Relaxed structures from a DFT study of these cases:
- a 2-atom Pd cluster on Ta(110)
- a single Pd adatom on Ta(110)
- a 3-atom Pd cluster on Ta(110)
- a 4-atom Pd cluster on Ta(110)
- a 5-atom Pd cluster on Ta(110)
- a 6-atom Pd cluster on Ta(110)

They can include metastable forms and reference structures, such as a clean host or a free molecule. Learned potentials proposed many of the starting structures, and made any amorphous part.

A slab (PdTa96), relaxed in r2SCAN+rVV10 with the first 48 atoms held:
97
Lattice="11.4114 -8.0691 0 7.6076 10.7588 0 0 0 25.5" pbc="T T F"
Ta 7.608 -5.379 2
Ta 10.46 -5.379 2
Ta 3.804 -2.69 2
Ta 6.657 -2.69 2
Ta 9.51 -2.69 2
Ta 12.362 -2.69 2
Ta 0 0 2
Ta 2.853 0 2
Ta 5.706 0 2
Ta 8.559 0 2
Ta 11.411 0 2
Ta 14.264 0 2
Ta 1.902 2.69 2
Ta 4.755 2.69 2
Ta 7.608 2.69 2
Ta 10.46 2.69 2
Ta 13.313 2.69 2
Ta 16.166 2.69 2
Ta 3.804 5.379 2
Ta 6.657 5.379 2
Ta 9.51 5.379 2
Ta 12.362 5.379 2
Ta 5.706 8.069 2
Ta 8.559 8.069 2
Ta 9.51 -6.724 4.329
Ta 5.706 -4.035 4.329
Ta 8.559 -4.035 4.329
Ta 11.411 -4.035 4.329
Ta 1.902 -1.345 4.329
Ta 4.755 -1.345 4.329
Ta 7.608 -1.345 4.329
Ta 10.46 -1.345 4.329
Ta 13.313 -1.345 4.329
Ta 0.951 1.345 4.329
Ta 3.804 1.345 4.329
Ta 6.657 1.345 4.329
Ta 9.51 1.345 4.329
Ta 12.362 1.345 4.329
Ta 15.215 1.345 4.329
Ta 2.853 4.035 4.329
Ta 5.706 4.035 4.329
Ta 8.559 4.035 4.329
Ta 11.411 4.035 4.329
Ta 14.264 4.035 4.329
Ta 4.755 6.724 4.329
Ta 7.608 6.724 4.329
Ta 10.46 6.724 4.329
Ta 6.657 9.414 4.329
Ta 10.46 -5.379 6.643
Ta 3.816 -2.673 6.615
Ta 6.66 -2.692 6.641
Ta 9.51 -2.69 6.639
Ta 12.362 -2.69 6.643
Ta 2.85 0.002 6.641
Ta 5.706 0 6.641
Ta 8.561 -0.002 6.641
Ta 11.414 0.003 6.649
Ta 14.266 0.002 6.648
Ta 1.902 2.69 6.639
Ta 4.753 2.692 6.641
Ta 7.596 2.673 6.614
Ta 13.31 2.692 6.649
Ta 16.165 2.688 6.648
Ta 3.806 5.383 6.648
Ta 15.213 5.376 6.649
Ta 5.71 8.067 6.65
Ta 7.606 10.756 6.649
Ta 10.458 2.694 6.654
Ta 6.661 5.379 6.654
Ta 9.509 5.38 6.651
Ta 12.358 5.381 6.654
Ta 8.561 8.065 6.655
Ta 9.513 -6.718 8.87
Ta 5.727 -4.043 8.884
Ta 8.562 -4.032 8.874
Ta 11.411 -4.034 8.878
Ta 13.309 -1.35 8.87
Ta 1.887 -1.328 8.884
Ta 4.756 -1.344 8.872
Ta 7.613 -1.348 8.871
Ta 10.46 -1.348 8.874
Ta 0.952 1.349 8.874
Ta 3.799 1.349 8.87
Ta 6.657 1.344 8.871
Ta 9.525 1.328 8.885
Ta 15.215 1.345 8.885
Ta 12.372 1.356 8.885
Ta 2.85 4.032 8.874
Ta 5.685 4.043 8.884
Ta 8.512 3.969 8.881
Ta 14.257 4.022 8.885
Ta 11.373 4.062 8.93
Ta 4.762 6.736 8.886
Ta 7.645 6.698 8.931
Ta 10.507 6.79 8.883
Ta 6.648 9.403 8.886
Pd 9.511 5.377 10.775

A slab (PdTa96), relaxed in RPBE with the first 48 atoms held:
97
Lattice="11.5673 -8.1793 0 7.7115 10.9058 0 0 0 25.8483" pbc="T T F"
Ta 7.712 -5.453 2.027
Ta 10.603 -5.452 2.027
Ta 3.856 -2.727 2.027
Ta 6.748 -2.727 2.027
Ta 9.64 -2.727 2.027
Ta 12.531 -2.727 2.027
Ta 0 0 2.027
Ta 2.892 0 2.027
Ta 5.784 0 2.027
Ta 8.676 0 2.027
Ta 11.567 0 2.027
Ta 14.459 0 2.027
Ta 1.928 2.727 2.027
Ta 4.82 2.727 2.027
Ta 7.712 2.727 2.027
Ta 10.603 2.727 2.027
Ta 13.495 2.727 2.027
Ta 16.387 2.727 2.027
Ta 3.856 5.452 2.027
Ta 6.748 5.452 2.027
Ta 9.64 5.452 2.027
Ta 12.531 5.452 2.027
Ta 5.784 8.179 2.027
Ta 8.676 8.179 2.027
Ta 9.64 -6.816 4.388
Ta 5.784 -4.09 4.388
Ta 8.676 -4.09 4.388
Ta 11.567 -4.09 4.388
Ta 1.928 -1.363 4.388
Ta 4.82 -1.363 4.388
Ta 7.712 -1.363 4.388
Ta 10.603 -1.363 4.388
Ta 13.495 -1.363 4.388
Ta 0.964 1.363 4.388
Ta 3.856 1.363 4.388
Ta 6.748 1.363 4.388
Ta 9.64 1.363 4.388
Ta 12.531 1.363 4.388
Ta 15.423 1.363 4.388
Ta 2.892 4.09 4.388
Ta 5.784 4.09 4.388
Ta 8.676 4.09 4.388
Ta 11.567 4.09 4.388
Ta 14.459 4.09 4.388
Ta 4.82 6.816 4.388
Ta 7.712 6.816 4.388
Ta 10.603 6.816 4.388
Ta 6.748 9.542 4.388
Ta 10.603 -5.453 6.735
Ta 3.868 -2.709 6.706
Ta 6.75 -2.728 6.732
Ta 9.64 -2.727 6.731
Ta 12.531 -2.726 6.735
Ta 2.889 0.002 6.732
Ta 5.784 0 6.732
Ta 8.678 -0.002 6.732
Ta 11.569 0.003 6.74
Ta 14.46 0.002 6.739
Ta 1.928 2.727 6.731
Ta 4.817 2.728 6.732
Ta 7.7 2.709 6.707
Ta 10.6 2.732 6.746
Ta 13.491 2.729 6.739
Ta 16.386 2.724 6.739
Ta 15.42 5.45 6.74
Ta 3.858 5.456 6.74
Ta 6.754 5.452 6.746
Ta 9.639 5.453 6.744
Ta 12.525 5.454 6.746
Ta 5.787 8.177 6.739
Ta 8.679 8.174 6.746
Ta 7.71 10.902 6.74
Ta 9.643 -6.811 8.981
Ta 12.532 -6.813 8.985
Ta 5.803 -4.096 8.993
Ta 8.679 -4.088 8.985
Ta 11.567 -4.09 8.989
Ta 14.456 -4.091 8.985
Ta 4.82 -1.363 8.981
Ta 7.717 -1.367 8.982
Ta 10.603 -1.367 8.985
Ta 13.492 -1.368 8.981
Ta 1.915 -1.347 8.993
Ta 9.652 1.347 8.993
Ta 3.85 1.367 8.982
Ta 6.747 1.363 8.981
Ta 12.539 1.378 8.994
Ta 15.423 1.363 8.994
Ta 8.631 4.026 9.003
Ta 5.764 4.096 8.993
Ta 11.527 4.118 9.045
Ta 14.448 4.078 8.994
Ta 4.831 6.828 8.994
Ta 7.751 6.788 9.045
Ta 10.648 6.879 9.003
Ta 6.74 9.528 8.994
Pd 9.64 5.454 10.944

A slab (PdTa96), relaxed in PBEsol with the first 48 atoms held:
97
Lattice="11.3674 -8.038 0 7.5783 10.7173 0 0 0 25.4016" pbc="T T F"
Ta 7.579 -5.358 1.992
Ta 10.42 -5.358 1.992
Ta 3.789 -2.68 1.992
Ta 6.631 -2.68 1.992
Ta 9.473 -2.68 1.992
Ta 12.314 -2.68 1.992
Ta 0 0 1.992
Ta 2.842 0 1.992
Ta 5.684 0 1.992
Ta 8.526 0 1.992
Ta 11.367 0 1.992
Ta 14.209 0 1.992
Ta 1.895 2.68 1.992
Ta 4.737 2.68 1.992
Ta 7.579 2.68 1.992
Ta 10.42 2.68 1.992
Ta 13.262 2.68 1.992
Ta 16.104 2.68 1.992
Ta 3.789 5.358 1.992
Ta 6.631 5.358 1.992
Ta 9.473 5.358 1.992
Ta 12.314 5.358 1.992
Ta 5.684 8.038 1.992
Ta 8.526 8.038 1.992
Ta 9.473 -6.698 4.312
Ta 5.684 -4.019 4.312
Ta 8.526 -4.019 4.312
Ta 11.367 -4.019 4.312
Ta 1.895 -1.34 4.312
Ta 4.737 -1.34 4.312
Ta 7.579 -1.34 4.312
Ta 10.42 -1.34 4.312
Ta 13.262 -1.34 4.312
Ta 0.947 1.34 4.312
Ta 3.789 1.34 4.312
Ta 6.631 1.34 4.312
Ta 9.473 1.34 4.312
Ta 12.314 1.34 4.312
Ta 15.156 1.34 4.312
Ta 2.842 4.019 4.312
Ta 5.684 4.019 4.312
Ta 8.526 4.019 4.312
Ta 11.367 4.019 4.312
Ta 14.209 4.019 4.312
Ta 4.737 6.698 4.312
Ta 7.579 6.698 4.312
Ta 10.42 6.698 4.312
Ta 6.631 9.378 4.312
Ta 10.42 -5.359 6.616
Ta 3.801 -2.663 6.588
Ta 6.634 -2.681 6.614
Ta 9.473 -2.679 6.612
Ta 12.315 -2.679 6.616
Ta 2.839 0.002 6.614
Ta 5.684 0 6.614
Ta 8.528 -0.002 6.614
Ta 11.37 0.003 6.622
Ta 14.211 0.002 6.621
Ta 1.894 2.68 6.612
Ta 4.734 2.681 6.614
Ta 7.567 2.662 6.587
Ta 10.418 2.683 6.627
Ta 13.259 2.682 6.622
Ta 16.102 2.677 6.621
Ta 3.791 5.362 6.622
Ta 6.636 5.358 6.627
Ta 9.473 5.359 6.624
Ta 12.31 5.36 6.627
Ta 15.155 5.356 6.622
Ta 5.688 8.036 6.623
Ta 8.528 8.034 6.628
Ta 7.576 10.714 6.622
Ta 9.477 -6.692 8.833
Ta 5.705 -4.028 8.848
Ta 8.529 -4.017 8.838
Ta 11.367 -4.019 8.841
Ta 1.88 -1.323 8.847
Ta 4.738 -1.339 8.835
Ta 7.584 -1.343 8.834
Ta 10.419 -1.343 8.838
Ta 13.258 -1.345 8.833
Ta 0.949 1.343 8.837
Ta 3.784 1.343 8.834
Ta 6.631 1.339 8.835
Ta 9.488 1.323 8.848
Ta 15.157 1.34 8.848
Ta 12.324 1.351 8.848
Ta 2.839 4.017 8.837
Ta 5.663 4.028 8.847
Ta 8.479 3.954 8.845
Ta 14.202 4.007 8.848
Ta 4.744 6.71 8.849
Ta 10.466 6.764 8.846
Ta 6.622 9.367 8.849
Ta 11.33 4.046 8.893
Ta 7.616 6.672 8.894
Pd 9.474 5.356 10.731

A slab (Pd2Ta96), relaxed in r2SCAN+rVV10 with the first 48 atoms held:
98
Lattice="11.4114 -8.0691 0 7.6076 10.7588 0 0 0 25.5" pbc="T T F"
Ta 7.608 -5.379 2
Ta 10.46 -5.379 2
Ta 3.804 -2.69 2
Ta 6.657 -2.69 2
Ta 9.51 -2.69 2
Ta 12.362 -2.69 2
Ta 0 0 2
Ta 2.853 0 2
Ta 5.706 0 2
Ta 8.559 0 2
Ta 11.411 0 2
Ta 14.264 0 2
Ta 1.902 2.69 2
Ta 4.755 2.69 2
Ta 7.608 2.69 2
Ta 10.46 2.69 2
Ta 13.313 2.69 2
Ta 16.166 2.69 2
Ta 3.804 5.379 2
Ta 6.657 5.379 2
Ta 9.51 5.379 2
Ta 12.362 5.379 2
Ta 5.706 8.069 2
Ta 8.559 8.069 2
Ta 9.51 -6.724 4.329
Ta 5.706 -4.035 4.329
Ta 8.559 -4.035 4.329
Ta 11.411 -4.035 4.329
Ta 1.902 -1.345 4.329
Ta 4.755 -1.345 4.329
Ta 7.608 -1.345 4.329
Ta 10.46 -1.345 4.329
Ta 13.313 -1.345 4.329
Ta 0.951 1.345 4.329
Ta 3.804 1.345 4.329
Ta 6.657 1.345 4.329
Ta 9.51 1.345 4.329
Ta 12.362 1.345 4.329
Ta 15.215 1.345 4.329
Ta 2.853 4.035 4.329
Ta 5.706 4.035 4.329
Ta 8.559 4.035 4.329
Ta 11.411 4.035 4.329
Ta 14.264 4.035 4.329
Ta 4.755 6.724 4.329
Ta 7.608 6.724 4.329
Ta 10.46 6.724 4.329
Ta 6.657 9.414 4.329
Ta 7.604 -5.377 6.635
Ta 10.449 -5.399 6.61
Ta 3.804 -2.689 6.637
Ta 6.657 -2.683 6.644
Ta 9.501 -2.704 6.628
Ta 0.003 -0.003 6.635
Ta 2.855 0.004 6.648
Ta 14.273 0.015 6.628
Ta 13.324 2.709 6.609
Ta 16.169 2.688 6.635
Ta 9.507 5.375 6.648
Ta 12.359 5.383 6.635
Ta 5.705 8.062 6.644
Ta 8.559 8.069 6.637
Ta 13.313 -5.371 6.659
Ta 12.36 -2.687 6.657
Ta 15.209 -2.687 6.654
Ta 5.709 0.006 6.652
Ta 8.565 -0.002 6.654
Ta 11.414 -0.003 6.657
Ta 4.753 2.694 6.651
Ta 7.609 2.685 6.651
Ta 10.461 2.682 6.66
Ta 6.654 5.373 6.652
Ta 11.368 -4.116 8.883
Ta 8.53 -4.033 8.879
Ta 14.231 -3.992 8.944
Ta 4.746 -1.353 8.866
Ta 10.443 -1.419 8.924
Ta 7.601 -1.32 8.89
Ta 13.33 -1.27 8.926
Ta 0.967 1.325 8.884
Ta 9.542 1.303 8.946
Ta 15.242 1.343 8.879
Ta 3.811 1.352 8.881
Ta 6.662 1.357 8.893
Ta 12.404 1.428 8.882
Ta 5.7 4.022 8.893
Ta 8.551 4.028 8.88
Ta 14.258 4.042 8.865
Ta 17.122 4.028 8.866
Ta 11.395 4.055 8.885
Ta 4.761 6.699 8.89
Ta 7.616 6.733 8.867
Ta 10.463 6.727 8.875
Ta 13.306 6.728 8.868
Ta 6.663 9.411 8.868
Ta 9.506 9.413 8.875
Pd 12.327 -2.731 10.808
Pd 11.453 0.035 10.807

A slab (Pd2Ta96), relaxed in RPBE with the first 48 atoms held:
98
Lattice="11.5673 -8.1793 0 7.7115 10.9058 0 0 0 25.8483" pbc="T T F"
Ta 7.712 -5.453 2.027
Ta 10.603 -5.452 2.027
Ta 3.856 -2.727 2.027
Ta 6.748 -2.727 2.027
Ta 9.64 -2.727 2.027
Ta 12.531 -2.727 2.027
Ta 0 0 2.027
Ta 2.892 0 2.027
Ta 5.784 0 2.027
Ta 8.676 0 2.027
Ta 11.567 0 2.027
Ta 14.459 0 2.027
Ta 1.928 2.727 2.027
Ta 4.82 2.727 2.027
Ta 7.712 2.727 2.027
Ta 10.603 2.727 2.027
Ta 13.495 2.727 2.027
Ta 16.387 2.727 2.027
Ta 3.856 5.452 2.027
Ta 6.748 5.452 2.027
Ta 9.64 5.452 2.027
Ta 12.531 5.452 2.027
Ta 5.784 8.179 2.027
Ta 8.676 8.179 2.027
Ta 9.64 -6.816 4.388
Ta 5.784 -4.09 4.388
Ta 8.676 -4.09 4.388
Ta 11.567 -4.09 4.388
Ta 1.928 -1.363 4.388
Ta 4.82 -1.363 4.388
Ta 7.712 -1.363 4.388
Ta 10.603 -1.363 4.388
Ta 13.495 -1.363 4.388
Ta 0.964 1.363 4.388
Ta 3.856 1.363 4.388
Ta 6.748 1.363 4.388
Ta 9.64 1.363 4.388
Ta 12.531 1.363 4.388
Ta 15.423 1.363 4.388
Ta 2.892 4.09 4.388
Ta 5.784 4.09 4.388
Ta 8.676 4.09 4.388
Ta 11.567 4.09 4.388
Ta 14.459 4.09 4.388
Ta 4.82 6.816 4.388
Ta 7.712 6.816 4.388
Ta 10.603 6.816 4.388
Ta 6.748 9.542 4.388
Ta 7.708 -5.451 6.727
Ta 10.593 -5.473 6.702
Ta 3.856 -2.725 6.73
Ta 6.749 -2.72 6.737
Ta 9.633 -2.741 6.721
Ta 15.416 -2.723 6.746
Ta 0.004 -0.004 6.728
Ta 2.894 0.004 6.74
Ta 5.787 0.005 6.744
Ta 8.683 -0.003 6.746
Ta 14.465 0.015 6.721
Ta 4.818 2.731 6.743
Ta 7.713 2.722 6.744
Ta 13.506 2.746 6.702
Ta 16.391 2.725 6.727
Ta 6.744 5.448 6.744
Ta 9.637 5.449 6.74
Ta 12.528 5.457 6.728
Ta 5.782 8.173 6.736
Ta 8.676 8.178 6.73
Ta 13.494 -5.444 6.751
Ta 12.529 -2.723 6.752
Ta 11.57 -0.004 6.752
Ta 10.605 2.718 6.752
Ta 9.646 -6.821 8.977
Ta 11.527 -4.172 9.003
Ta 8.652 -4.09 8.988
Ta 4.812 -1.37 8.98
Ta 7.711 -1.342 8.998
Ta 0.978 1.341 8.993
Ta 3.863 1.373 8.991
Ta 6.756 1.375 9.002
Ta 12.572 1.445 9.002
Ta 15.446 1.364 8.988
Ta 5.774 4.078 9.002
Ta 8.668 4.08 8.991
Ta 11.553 4.112 8.993
Ta 14.453 4.094 8.978
Ta 4.82 6.795 8.998
Ta 7.719 6.823 8.981
Ta 10.604 6.819 8.988
Ta 13.487 6.82 8.981
Ta 6.756 9.538 8.981
Ta 9.639 9.54 8.988
Ta 14.428 -4.045 9.057
Ta 10.592 -1.44 9.051
Ta 13.506 -1.286 9.052
Ta 9.67 1.319 9.057
Pd 12.537 -2.802 10.977
Pd 11.559 0.079 10.977

A slab (Pd2Ta96), relaxed in PBEsol with the first 48 atoms held:
98
Lattice="11.3674 -8.038 0 7.5783 10.7173 0 0 0 25.4016" pbc="T T F"
Ta 7.579 -5.358 1.992
Ta 10.42 -5.358 1.992
Ta 3.789 -2.68 1.992
Ta 6.631 -2.68 1.992
Ta 9.473 -2.68 1.992
Ta 12.314 -2.68 1.992
Ta 0 0 1.992
Ta 2.842 0 1.992
Ta 5.684 0 1.992
Ta 8.526 0 1.992
Ta 11.367 0 1.992
Ta 14.209 0 1.992
Ta 1.895 2.68 1.992
Ta 4.737 2.68 1.992
Ta 7.579 2.68 1.992
Ta 10.42 2.68 1.992
Ta 13.262 2.68 1.992
Ta 16.104 2.68 1.992
Ta 3.789 5.358 1.992
Ta 6.631 5.358 1.992
Ta 9.473 5.358 1.992
Ta 12.314 5.358 1.992
Ta 5.684 8.038 1.992
Ta 8.526 8.038 1.992
Ta 9.473 -6.698 4.312
Ta 5.684 -4.019 4.312
Ta 8.526 -4.019 4.312
Ta 11.367 -4.019 4.312
Ta 1.895 -1.34 4.312
Ta 4.737 -1.34 4.312
Ta 7.579 -1.34 4.312
Ta 10.42 -1.34 4.312
Ta 13.262 -1.34 4.312
Ta 0.947 1.34 4.312
Ta 3.789 1.34 4.312
Ta 6.631 1.34 4.312
Ta 9.473 1.34 4.312
Ta 12.314 1.34 4.312
Ta 15.156 1.34 4.312
Ta 2.842 4.019 4.312
Ta 5.684 4.019 4.312
Ta 8.526 4.019 4.312
Ta 11.367 4.019 4.312
Ta 14.209 4.019 4.312
Ta 4.737 6.698 4.312
Ta 7.579 6.698 4.312
Ta 10.42 6.698 4.312
Ta 6.631 9.378 4.312
Ta 7.575 -5.356 6.607
Ta 10.409 -5.38 6.583
Ta 13.263 -5.349 6.634
Ta 3.789 -2.678 6.612
Ta 6.632 -2.672 6.617
Ta 9.464 -2.693 6.601
Ta 12.313 -2.676 6.631
Ta 15.15 -2.679 6.63
Ta 0.005 -0.004 6.608
Ta 2.845 0.004 6.622
Ta 5.687 0.006 6.625
Ta 8.533 0 6.63
Ta 11.369 -0.004 6.632
Ta 14.218 0.014 6.601
Ta 4.735 2.683 6.626
Ta 7.58 2.675 6.626
Ta 10.42 2.67 6.634
Ta 13.273 2.7 6.583
Ta 16.108 2.677 6.607
Ta 6.628 5.352 6.626
Ta 9.47 5.354 6.622
Ta 12.31 5.363 6.608
Ta 5.683 8.031 6.617
Ta 8.526 8.036 6.612
Ta 11.325 -4.105 8.845
Ta 5.676 -4.014 8.83
Ta 8.499 -4.019 8.838
Ta 4.729 -1.344 8.832
Ta 7.574 -1.317 8.85
Ta 0.964 1.319 8.844
Ta 15.183 1.339 8.837
Ta 3.796 1.351 8.842
Ta 12.358 1.426 8.846
Ta 8.52 4.007 8.843
Ta 11.352 4.04 8.844
Ta 14.204 4.028 8.827
Ta 17.057 4.01 8.827
Ta 7.586 6.702 8.831
Ta 10.421 6.701 8.838
Ta 6.639 9.372 8.83
Ta 9.472 9.375 8.838
Ta 14.173 -3.974 8.917
Ta 10.403 -1.421 8.895
Ta 13.28 -1.259 8.894
Ta 9.51 1.294 8.916
Ta 6.639 1.351 8.852
Ta 5.676 4.007 8.852
Ta 4.742 6.676 8.851
Pd 12.276 -2.714 10.761
Pd 11.411 0.032 10.762

A slab (Pd3Ta96), relaxed in r2SCAN+rVV10 with the first 48 atoms held:
99
Lattice="11.4114 -8.0691 0 7.6076 10.7588 0 0 0 25.5" pbc="T T F"
Ta 7.608 -5.379 2
Ta 10.46 -5.379 2
Ta 3.804 -2.69 2
Ta 6.657 -2.69 2
Ta 9.51 -2.69 2
Ta 12.362 -2.69 2
Ta 0 0 2
Ta 2.853 0 2
Ta 5.706 0 2
Ta 8.559 0 2
Ta 11.411 0 2
Ta 14.264 0 2
Ta 1.902 2.69 2
Ta 4.755 2.69 2
Ta 7.608 2.69 2
Ta 10.46 2.69 2
Ta 13.313 2.69 2
Ta 16.166 2.69 2
Ta 3.804 5.379 2
Ta 6.657 5.379 2
Ta 9.51 5.379 2
Ta 12.362 5.379 2
Ta 5.706 8.069 2
Ta 8.559 8.069 2
Ta 9.51 -6.724 4.329
Ta 5.706 -4.035 4.329
Ta 8.559 -4.035 4.329
Ta 11.411 -4.035 4.329
Ta 1.902 -1.345 4.329
Ta 4.755 -1.345 4.329
Ta 7.608 -1.345 4.329
Ta 10.46 -1.345 4.329
Ta 13.313 -1.345 4.329
Ta 0.951 1.345 4.329
Ta 3.804 1.345 4.329
Ta 6.657 1.345 4.329
Ta 9.51 1.345 4.329
Ta 12.362 1.345 4.329
Ta 15.215 1.345 4.329
Ta 2.853 4.035 4.329
Ta 5.706 4.035 4.329
Ta 8.559 4.035 4.329
Ta 11.411 4.035 4.329
Ta 14.264 4.035 4.329
Ta 4.755 6.724 4.329
Ta 7.608 6.724 4.329
Ta 10.46 6.724 4.329
Ta 6.657 9.414 4.329
Ta 7.607 -5.372 6.64
Ta 10.451 -5.4 6.623
Ta 3.806 -2.685 6.645
Ta 6.658 -2.679 6.65
Ta 9.504 -2.707 6.631
Ta 15.221 -2.673 6.631
Ta 14.274 0.02 6.622
Ta 13.323 2.711 6.606
Ta 16.166 2.69 6.632
Ta 6.656 5.368 6.65
Ta 9.508 5.375 6.645
Ta 12.359 5.384 6.635
Ta 5.707 8.062 6.64
Ta 8.562 8.064 6.635
Ta 7.599 10.737 6.606
Ta 13.313 -5.374 6.661
Ta 12.362 -2.69 6.664
Ta 2.854 0.008 6.661
Ta 5.706 0.009 6.657
Ta 8.564 -0.004 6.66
Ta 11.412 -0.006 6.662
Ta 4.751 2.694 6.66
Ta 7.608 2.681 6.657
Ta 10.46 2.681 6.661
Ta 11.395 -4.137 8.924
Ta 8.548 -4.02 8.888
Ta 14.287 -3.949 8.936
Ta 10.439 -1.432 8.934
Ta 4.756 -1.337 8.88
Ta 7.602 -1.321 8.901
Ta 13.331 -1.243 8.922
Ta 0.912 1.256 8.883
Ta 6.658 1.345 8.901
Ta 9.545 1.303 8.946
Ta 15.237 1.349 8.877
Ta 3.772 1.385 8.946
Ta 12.4 1.434 8.884
Ta 5.713 4.01 8.902
Ta 8.557 4.026 8.879
Ta 14.259 4.039 8.866
Ta 17.095 4.03 8.878
Ta 11.399 4.058 8.889
Ta 4.766 6.709 8.888
Ta 7.619 6.725 8.865
Ta 10.46 6.725 8.879
Ta 13.303 6.724 8.864
Ta 6.662 9.409 8.866
Ta 9.523 9.391 8.889
Pd 13.283 -5.418 10.806
Pd 12.377 -2.7 10.839
Pd 11.464 0.018 10.806

A slab (Pd3Ta96), relaxed in RPBE with the first 48 atoms held:
99
Lattice="11.5673 -8.1793 0 7.7115 10.9058 0 0 0 25.8483" pbc="T T F"
Ta 7.712 -5.453 2.027
Ta 10.603 -5.452 2.027
Ta 3.856 -2.727 2.027
Ta 6.748 -2.727 2.027
Ta 9.64 -2.727 2.027
Ta 12.531 -2.727 2.027
Ta 0 0 2.027
Ta 2.892 0 2.027
Ta 5.784 0 2.027
Ta 8.676 0 2.027
Ta 11.567 0 2.027
Ta 14.459 0 2.027
Ta 1.928 2.727 2.027
Ta 4.82 2.727 2.027
Ta 7.712 2.727 2.027
Ta 10.603 2.727 2.027
Ta 13.495 2.727 2.027
Ta 16.387 2.727 2.027
Ta 3.856 5.452 2.027
Ta 6.748 5.452 2.027
Ta 9.64 5.452 2.027
Ta 12.531 5.452 2.027
Ta 5.784 8.179 2.027
Ta 8.676 8.179 2.027
Ta 9.64 -6.816 4.388
Ta 5.784 -4.09 4.388
Ta 8.676 -4.09 4.388
Ta 11.567 -4.09 4.388
Ta 1.928 -1.363 4.388
Ta 4.82 -1.363 4.388
Ta 7.712 -1.363 4.388
Ta 10.603 -1.363 4.388
Ta 13.495 -1.363 4.388
Ta 0.964 1.363 4.388
Ta 3.856 1.363 4.388
Ta 6.748 1.363 4.388
Ta 9.64 1.363 4.388
Ta 12.531 1.363 4.388
Ta 15.423 1.363 4.388
Ta 2.892 4.09 4.388
Ta 5.784 4.09 4.388
Ta 8.676 4.09 4.388
Ta 11.567 4.09 4.388
Ta 14.459 4.09 4.388
Ta 4.82 6.816 4.388
Ta 7.712 6.816 4.388
Ta 10.603 6.816 4.388
Ta 6.748 9.542 4.388
Ta 10.596 -5.472 6.715
Ta 7.712 -5.447 6.731
Ta 3.857 -2.722 6.735
Ta 6.75 -2.717 6.741
Ta 9.636 -2.742 6.722
Ta 15.427 -2.711 6.722
Ta 5.784 0.007 6.746
Ta 8.682 -0.004 6.75
Ta 14.466 0.019 6.715
Ta 4.814 2.73 6.749
Ta 7.712 2.719 6.746
Ta 13.504 2.748 6.698
Ta 16.387 2.726 6.722
Ta 6.746 5.444 6.74
Ta 9.638 5.449 6.735
Ta 12.529 5.459 6.726
Ta 5.783 8.173 6.731
Ta 8.678 8.174 6.726
Ta 7.702 10.884 6.697
Ta 13.494 -5.447 6.755
Ta 12.531 -2.727 6.76
Ta 2.892 0.009 6.752
Ta 11.568 -0.006 6.755
Ta 10.603 2.717 6.752
Ta 8.671 -4.074 8.993
Ta 4.822 -1.354 8.987
Ta 7.71 -1.341 9.007
Ta 13.507 -1.264 9.05
Ta 0.928 1.276 9
Ta 6.748 1.363 9.004
Ta 15.441 1.367 8.985
Ta 12.566 1.45 9.001
Ta 5.786 4.067 9.007
Ta 8.674 4.081 8.987
Ta 11.555 4.113 8.996
Ta 14.452 4.094 8.975
Ta 17.332 4.085 8.986
Ta 4.824 6.801 8.992
Ta 7.721 6.816 8.977
Ta 10.603 6.817 8.988
Ta 13.485 6.816 8.977
Ta 6.754 9.538 8.975
Ta 9.652 9.52 8.996
Ta 11.556 -4.19 9.05
Ta 14.477 -4.006 9.058
Ta 10.586 -1.448 9.057
Ta 9.671 1.323 9.053
Ta 3.825 1.403 9.054
Pd 12.539 -2.734 11.018
Pd 11.587 0.054 10.979
Pd 1.919 2.661 10.979
